Relaxed structures from a DFT study of these cases:
- a Ga vacancy with added 3 H near the interface of amorphous Al2O3 on amorphous InGaZnO4
- a Ga vacancy near the interface of amorphous Al2O3 on amorphous InGaZnO4

They can include metastable forms and reference structures, such as a clean host or a free molecule. Learned potentials proposed many of the starting structures, and made any amorphous part.

A periodic cell (Al52Ga19H3In20O158Zn20), relaxed in HSE06:
272
Lattice="11 0 0 0 11 0 0 0 25.6374" pbc="T T T"
O 7.569 9.471 0.207
O 0.254 9.92 0.228
Ga 8.296 3.764 0.295
In 2.577 3.958 0.483
Zn 6.906 0.234 0.638
O 5.697 7.204 0.635
Zn 3.529 0.557 0.658
In 3.572 7.527 1.043
In 9.4 9.082 1.031
Ga 5.681 5.318 1.052
O 8.98 5.332 1.075
In 10.952 6.142 1.137
O 1.385 7.722 1.103
O 5.836 3.229 1.157
O 3.829 5.407 1.27
O 3.055 2.216 1.632
O 9.071 2.688 1.6
Zn 10.98 2.896 1.607
O 3.335 9.825 1.576
O 0.384 0.968 1.719
Zn 1.458 9.652 1.813
O 0.917 4.477 2.175
O 5.821 0.293 2.319
O 9.663 7.544 2.498
O 8.807 10.571 2.469
Ga 5.811 2.115 2.55
O 6.374 5.566 2.84
Zn 8.443 5.81 2.928
O 4.288 7.709 3.049
Ga 10.372 0.292 3.078
Ga 2.85 2.021 3.431
Zn 8.856 2.86 3.508
O 0.416 9.73 3.484
In 4.262 9.883 3.458
O 1.068 6.711 3.688
O 7.16 2.068 3.809
O 4.606 2.669 3.867
Ga 10.757 7.977 3.925
Zn 4.999 4.677 3.968
Ga 1.347 4.871 3.961
O 2.902 0.353 4.141
In 7.377 10.91 4.105
O 9.325 4.547 4.248
Zn 2.886 7.109 4.24
In 6.013 7.331 4.251
O 1.645 3.009 4.356
O 6.023 9.388 4.393
O 10.119 1.455 4.482
O 3.214 5.178 4.553
O 7.905 6.898 4.941
Zn 1.601 10.171 5.047
O 2.966 8.825 5.1
Ga 5.731 2.411 5.48
O 6.181 4.219 5.517
O 8.753 10.075 5.468
Zn 0.15 2.949 5.667
O 10.632 8.115 5.717
O 6.597 0.881 5.924
O 0.866 4.917 5.89
In 8.269 5.023 5.933
O 5.067 6.835 6.089
In 2.804 4.046 6.365
In 9.784 0.521 6.476
In 8.654 8.223 6.502
O 4.166 2.339 6.561
Zn 0.287 6.561 6.721
O 0.816 10.721 6.747
In 3.879 8.304 6.893
Zn 2.786 0.938 7.087
O 9.784 2.581 7.053
O 1.529 2.532 7.179
Zn 5.654 5.378 7.341
O 9.383 6.335 7.34
O 4.156 10.4 7.269
O 1.733 7.712 7.61
In 6.399 10.823 7.647
O 7.081 8.809 7.739
O 7.487 4.434 7.756
O 4.004 4.498 8.004
Ga 0.834 9.318 7.979
O 8.472 0.42 8.149
In 8.124 2.568 8.481
Ga 4.443 2.716 8.525
O 6.123 1.924 8.626
In 0.265 3.013 8.791
O 10.177 9.085 8.766
Zn 8.548 5.581 9.016
O 4.235 8.308 8.96
O 3.37 1.184 9.087
O 5.997 6.057 9.234
Ga 3.932 10.204 9.176
O 2.034 9.777 9.376
O 0.01 1.131 9.62
O 9.47 3.843 9.62
Zn 2.328 7.585 9.558
In 6.359 8.102 9.556
O 5.739 10.42 9.7
O 1.66 3.904 10.03
In 9.417 10.917 9.986
Zn 1.738 0.539 10.12
Ga 4.767 5.271 10.334
O 8.42 7.056 10.32
Ga 10.054 7.944 10.318
O 4.556 3.413 10.363
O 0.56 6.938 10.394
Zn 6.16 1.251 10.512
O 8.136 1.53 10.573
O 3.285 6.405 10.743
Ga 2.914 3.042 11.159
O 9.869 9.456 11.423
In 9.111 3.007 11.631
In 1.278 5.351 11.561
O 6.075 8.322 11.623
O 2.26 1.433 11.713
O 3.601 9.355 11.822
Ga 4.388 7.479 11.939
O 5.432 5.823 12.039
Zn 7.409 6.378 12.103
O 5.398 0.99 12.224
O 10.97 3.378 12.322
Zn 5.42 10.07 12.29
O 8.028 4.532 12.441
O 2.81 4.235 12.533
O 10.204 0.789 12.848
Ga 0.902 1.548 12.914
Ga 10.639 9.917 13.115
O 0.758 8.354 13.305
Ga 2.512 9.121 13.284
Zn 4.366 4.829 13.457
O 0.438 5.611 13.467
O 3.467 7.39 13.507
H 8.52 8.012 13.649
Ga 5.948 1.845 13.706
O 7.81 2.108 13.819
O 8.101 7.164 13.809
O 1.39 10.732 13.789
O 5.787 3.634 13.96
Al 0.024 4.008 14.089
Al 7.631 3.968 14.078
H 7.335 9.899 14.071
O 6.421 10.199 14.17
O 0.964 2.525 14.391
Al 0.627 7.011 14.459
O 9.43 9.893 14.534
H 6.196 7.669 14.644
O 9.384 3.889 14.815
In 9.294 1.076 14.889
O 3.09 9.271 15.101
O 7.23 5.323 15.226
Al 3.593 7.491 15.331
O 5.294 1.373 15.427
O 4.059 5.646 15.358
O 5.65 7.533 15.433
O 10.224 7.242 15.452
Al 8.593 6.479 15.619
O 1.927 6.743 15.575
Al 1.853 10.435 15.583
Al 6.198 10.91 15.81
O 3.028 3.378 15.873
O 0.628 4.302 16.012
Al 5.667 5.645 16.039
Al 9.793 8.899 15.972
Al 1.369 2.53 16.117
Al 2.394 5.045 16.06
O 7.844 0.304 16.307
O 2.148 0.965 16.3
O 0.398 9.662 16.342
Al 4.551 2.717 16.438
O 8.193 8.161 16.361
O 10.479 1.935 16.47
Al 9.775 3.674 16.645
O 5.638 4.052 16.919
O 5.53 9.691 16.856
Al 6.571 8.182 17.02
O 8.916 5.261 17.099
O 8.054 2.873 17.207
O 3.833 7.655 17.269
O 6.506 6.367 17.509
Al 7.289 4.43 17.551
O 2.681 10.154 17.719
Al 7.879 1.237 17.814
O 2.432 5.242 17.826
Al 4.133 9.284 17.842
O 4.219 1.858 17.93
Al 2.567 1.018 18.149
O 1.496 2.599 18.052
Al 0.92 9.597 18.07
Al 2.658 6.881 18.36
O 10.297 3.573 18.473
O 6.457 0.573 18.64
O 1.312 7.962 18.558
O 10.161 9.131 18.611
Al 10.851 1.839 18.65
Al 1.119 4.326 18.668
O 0.827 0.234 18.812
O 9.294 0.886 18.792
O 6.779 8.502 18.771
O 0.111 5.772 18.979
Al 9.433 5.08 19.227
Al 7.2 6.769 19.197
O 7.483 4.748 19.317
Al 10.649 7.472 19.311
O 8.927 6.846 19.404
Al 5.064 1.51 19.474
O 4.534 9.337 19.619
Al 9.453 10.356 19.668
Al 6.36 9.982 19.795
O 3.266 0.882 19.917
O 3.451 6.738 19.933
O 1.895 4.239 20.339
O 0.435 1.947 20.437
O 5.942 6.385 20.394
O 5.956 2.802 20.451
O 7.963 10.238 20.52
Al 0.968 0.225 20.704
Al 4.84 7.77 20.734
Al 6.149 4.616 20.778
O 2.029 9.756 20.846
O 5.525 0.355 20.868
Al 3.721 10.454 20.945
O 9.758 4.693 20.95
O 0.073 7.507 21.037
Al 2.946 5.482 21.059
O 10.422 10.422 21.089
Al 1.302 3.007 21.476
O 6.187 8.801 21.452
O 4.367 4.58 21.644
Al 6.578 1.661 21.806
Al 0.038 5.79 21.794
Al 1.635 8.185 21.772
O 3.604 8.26 21.99
O 1.811 6.297 22.132
Al 7.577 9.634 22.129
O 8.242 2.346 22.243
O 7.173 4.849 22.301
Al 8.854 4.196 22.387
O 0.989 0.498 22.519
O 2.687 2.465 22.505
O 0.451 3.995 22.63
O 3.843 10.93 22.754
Al 4.138 3.372 22.912
Al 10.597 10.265 22.861
O 6.966 0.115 22.996
O 9.046 9.092 22.977
O 5.594 2.391 23.121
O 9.778 5.942 23.084
Al 2.455 0.863 23.298
O 0.756 8.887 23.273
O 5.027 6.47 23.603
Al 4.139 7.933 23.617
Al 6.571 5.77 23.697
Al 9.277 7.474 23.739
Al 5.33 10.846 23.718
Al 8.689 1.733 23.857
O 9.982 0.542 24.172
O 9.306 3.546 24.188
O 7.578 7.174 24.17
O 5.354 9.143 24.235
Al 0.093 3.939 24.314
O 4.058 3.484 24.678
O 2.822 8.065 24.748
O 2.125 0.539 24.954
Al 5.706 2.647 25.01
Al 1.033 8.411 24.999
O 6.691 4.628 25.094
O 5.181 0.817 25.212
O 7.492 1.964 25.166
O 0.996 5.133 25.213
O 10.262 7.672 25.208
Al 6.549 8.224 25.171
O 0.562 2.576 25.323
Al 0.421 0.751 25.486

A periodic cell (Al52Ga20In20O158Zn20), relaxed in r2SCAN:
270
Lattice="11 0 0 0 11 0 0 0 25.6374" pbc="T T T"
O 7.594 9.522 0.218
O 0.306 9.945 0.211
Ga 8.315 3.798 0.347
In 2.578 3.963 0.526
Zn 7.015 0.324 0.633
Zn 3.576 0.614 0.606
O 5.715 7.231 0.686
Ga 5.702 5.335 1.113
O 8.983 5.359 1.144
In 3.569 7.524 1.07
O 1.405 7.758 1.124
In 9.438 9.118 1.053
O 5.892 3.27 1.206
In 10.985 6.16 1.227
O 3.846 5.413 1.326
O 3.401 9.843 1.449
O 9.08 2.668 1.623
O 0.46 0.963 1.747
O 3.147 2.214 1.655
Zn 10.986 2.874 1.654
Zn 1.525 9.696 1.802
O 0.973 4.426 2.177
O 5.916 0.384 2.291
O 9.69 7.578 2.522
O 8.877 10.627 2.462
Ga 5.869 2.192 2.636
O 6.358 5.581 2.911
Zn 8.455 5.871 3.01
Ga 10.456 0.274 3.131
O 4.226 7.787 3.121
In 4.487 9.953 3.228
Ga 2.897 1.966 3.444
Zn 8.93 2.856 3.546
O 0.521 9.713 3.499
O 1.05 6.636 3.632
O 7.208 2.119 3.919
O 4.617 2.671 3.963
Zn 4.982 4.712 4.049
Ga 1.363 4.796 3.989
Ga 10.806 7.972 3.951
O 3.07 0.253 4.078
O 6.159 9.386 4.239
In 7.459 10.974 4.151
O 1.651 2.914 4.341
O 9.348 4.558 4.258
Zn 2.848 7.103 4.285
In 6.03 7.353 4.326
O 10.133 1.425 4.523
O 3.2 5.165 4.637
O 7.975 6.901 4.952
Zn 1.841 10.068 5
O 8.805 10.049 5.427
O 2.776 8.516 5.518
Ga 5.697 2.431 5.587
O 6.165 4.233 5.594
Zn 0.209 2.799 5.684
O 10.709 8.072 5.743
O 6.294 0.759 5.895
O 0.809 4.817 5.878
In 8.281 5.018 5.956
O 5.242 6.884 6.189
In 9.858 0.368 6.595
In 2.758 4.157 6.553
In 8.725 8.259 6.598
O 1.028 10.749 6.646
Zn 0.258 6.451 6.708
O 4.217 2.576 6.856
O 9.815 2.5 7.071
O 1.601 2.499 7.245
In 3.706 7.823 7.243
Zn 2.682 0.761 7.257
Zn 5.717 5.377 7.377
O 9.4 6.292 7.375
O 4.072 10.138 7.507
Ga 0.813 9.228 7.729
In 6.225 10.669 7.652
O 7.495 4.413 7.811
O 7.092 8.743 7.838
O 3.668 5.448 7.91
O 1.498 7.502 7.853
O 8.261 0.441 8.024
O 10.033 9.447 8.081
In 8.065 2.507 8.484
Ga 4.398 2.349 8.709
O 6.091 1.746 8.781
In 0.186 2.933 8.768
Zn 8.758 5.527 9.045
O 3.279 0.93 9.218
O 4.247 8.088 9.312
O 5.86 5.898 9.358
O 1.808 9.587 9.386
Ga 3.819 9.95 9.44
O 10.914 1.008 9.481
O 9.403 3.739 9.667
In 6.358 8.04 9.669
In 9.34 10.695 9.717
Ga 4.067 5.469 9.809
Zn 1.406 7.638 9.861
O 5.72 10.227 9.867
O 1.475 3.941 10.008
O 4.169 3.558 10.067
Zn 1.547 0.346 10.159
O 8.067 6.894 10.338
Zn 6.299 0.977 10.604
O 8.184 1.327 10.559
O 2.701 6.483 10.721
O 10.866 6.787 10.769
Ga 2.71 3.043 11.127
Zn 6.758 5.473 11.202
O 9.75 9.418 11.285
Ga 9.352 7.583 11.463
O 2.077 1.416 11.628
In 9.116 2.76 11.681
In 0.988 5.245 11.652
O 4.938 5.788 11.745
O 3.433 9.458 11.666
Ga 4.085 7.499 11.755
O 5.887 8.316 11.973
O 5.249 1.185 12.175
O 8.03 4.519 12.229
O 10.851 3.49 12.389
Zn 5.129 10.239 12.372
O 2.643 4.144 12.574
O 10.216 0.683 12.886
Ga 0.975 1.313 13.062
Ga 10.107 9.719 13.14
O 8.616 7.997 13.153
Zn 4.223 4.862 13.343
Ga 2.4 9.207 13.268
O 3.266 7.473 13.392
O 0.599 8.489 13.381
Ga 5.949 2.058 13.594
O 7.831 2.197 13.624
O 0.349 5.668 13.63
Ga 6.847 8.351 13.637
O 5.872 3.88 13.865
Al 7.742 4.119 13.945
O 1.722 10.842 13.891
O 6.37 10.136 13.988
Al 0.019 4.006 14.152
O 0.893 2.473 14.415
Al 0.62 7.11 14.547
O 9.553 10.072 14.848
In 9.315 1.181 14.89
O 9.372 3.747 14.868
O 7.53 5.641 14.934
O 5.817 7.611 15.144
O 3.266 9.301 15.06
O 4.151 5.739 15.231
Al 3.687 7.551 15.218
O 5.311 1.463 15.268
O 2.002 6.82 15.581
Al 2.086 10.486 15.634
Al 6.203 10.932 15.566
Al 5.864 5.739 15.713
O 10.295 7.297 15.673
O 3.081 3.461 15.79
O 0.664 4.314 16.023
Al 2.459 5.121 16.02
Al 8.719 6.537 15.977
Al 1.433 2.572 16.114
O 7.762 0.458 16.201
Al 9.925 9.006 16.226
O 2.299 1.059 16.315
Al 4.615 2.786 16.338
O 8.226 8.247 16.347
O 0.642 9.665 16.336
O 10.549 1.933 16.572
O 5.788 4.125 16.633
Al 9.785 3.617 16.712
O 5.585 9.77 16.728
Al 6.549 8.227 16.865
O 8.934 5.205 17.157
O 3.973 7.7 17.242
O 8.074 2.881 17.302
O 6.631 6.386 17.327
Al 7.26 4.42 17.584
O 2.832 10.234 17.694
Al 7.872 1.213 17.785
O 2.507 5.286 17.796
Al 4.271 9.335 17.815
O 4.351 2.011 17.894
Al 1.101 9.646 18.041
Al 2.692 1.125 18.134
O 1.575 2.652 18.052
Al 2.768 6.931 18.314
O 10.185 9.147 18.387
O 10.34 3.582 18.508
O 6.482 0.554 18.645
Al 10.892 1.835 18.597
Al 1.166 4.37 18.63
O 1.409 8.011 18.561
O 9.321 0.849 18.734
O 6.725 8.524 18.665
O 0.9 0.25 18.797
O 0.126 5.812 18.855
Al 7.207 6.825 19.117
Al 9.462 5.114 19.2
Al 10.716 7.494 19.225
O 7.476 4.816 19.307
O 8.953 6.908 19.303
Al 5.15 1.573 19.457
O 4.573 9.388 19.62
Al 9.495 10.322 19.591
Al 6.395 9.999 19.773
O 3.375 0.967 19.866
O 3.479 6.775 19.925
O 1.881 4.3 20.331
O 5.964 6.44 20.343
O 0.46 1.961 20.415
O 6.022 2.858 20.443
O 8.02 10.171 20.469
Al 0.984 0.244 20.684
Al 4.856 7.81 20.732
Al 6.173 4.68 20.79
O 2.104 9.82 20.828
O 5.589 0.406 20.872
O 9.783 4.778 20.926
Al 3.79 10.545 20.921
O 0.125 7.546 20.958
O 10.471 10.374 21.022
Al 2.96 5.523 21.051
O 6.21 8.827 21.447
Al 1.292 3.05 21.462
O 4.386 4.621 21.633
Al 6.617 1.716 21.823
Al 0.058 5.857 21.789
Al 1.683 8.229 21.752
O 3.624 8.262 22
O 1.822 6.329 22.136
Al 7.607 9.658 22.114
O 8.291 2.398 22.25
O 7.21 4.91 22.302
Al 8.903 4.262 22.392
O 0.999 0.515 22.496
O 2.696 2.511 22.485
O 0.424 4.012 22.635
O 3.881 10.979 22.74
Al 10.619 10.277 22.837
Al 4.149 3.422 22.924
O 6.997 0.142 22.985
O 9.073 9.12 22.973
O 5.632 2.474 23.12
O 9.791 6.003 23.067
Al 2.472 0.898 23.272
O 0.78 8.901 23.252
O 5.04 6.464 23.619
Al 4.155 7.931 23.631
Al 6.598 5.793 23.724
Al 5.364 10.858 23.727
Al 9.284 7.512 23.77
Al 8.745 1.795 23.871
O 10.017 0.575 24.166
O 9.329 3.606 24.219
O 7.59 7.205 24.21
O 5.367 9.154 24.247
Al 0.12 3.975 24.343
O 4.066 3.507 24.699
O 2.827 8.047 24.744
O 2.155 0.59 24.931
Al 5.739 2.702 25.024
Al 1.05 8.415 24.997
O 6.704 4.641 25.11
O 5.23 0.863 25.196
O 7.53 2.004 25.17
O 1.006 5.186 25.236
O 10.283 7.694 25.225
Al 6.565 8.264 25.218
O 0.584 2.605 25.353
Al 0.457 0.77 25.494
